Relaxed surfaces of Cu3BeS4 (I-42m)

Miller indices refer to the conventional cell with roughly a = 5.1 Å, c = 10.3 Å. A slab's termination, or an adsorbate's site, needn't be the most stable one. Unless it was free, the lattice is the bulk crystal's, which may come from another functional.

A (102) slab (5 Be, 15 Cu and 20 S atoms), relaxed in r2SCAN:
40
Lattice="5.0827 0 0 0 14.417 0 0 0 21.5297" pbc="T T F"
S 4.107 7.185 6.749
S 3.56 14.202 7.027
S 3.615 10.741 7.102
S 3.741 3.713 7.254
Cu 2.843 1.773 7.542
Cu 2.818 5.697 7.631
Cu 2.84 8.715 7.586
Be 2.733 12.476 7.634
Cu 4.884 -0.001 8.836
Cu 5.002 7.243 8.822
S 1.13 1.855 8.93
Be 5.006 3.609 8.897
Cu 4.959 10.805 8.873
S 1.152 5.321 8.994
S 1.201 12.61 8.951
S 1.28 9.059 9.074
S 3.849 3.602 10.684
S 3.755 7.314 10.733
S 3.849 0.064 10.846
Cu 2.432 1.833 10.765
Cu 2.518 5.423 10.767
Be 2.519 9.041 10.765
S 3.755 10.769 10.796
Cu 2.518 12.659 10.762
S 1.28 9.024 12.455
S 1.152 12.761 12.536
Be 5.006 0.057 12.633
S 1.13 1.811 12.6
S 1.201 5.472 12.579
Cu 4.884 3.667 12.693
Cu 4.959 7.277 12.657
Cu 5.002 10.84 12.708
Be 2.733 5.606 13.896
Cu 2.84 9.368 13.943
Cu 2.818 12.385 13.899
Cu 2.843 1.893 13.987
S 3.741 14.369 14.276
S 3.615 7.342 14.428
S 3.56 3.881 14.503
S 4.107 10.898 14.781
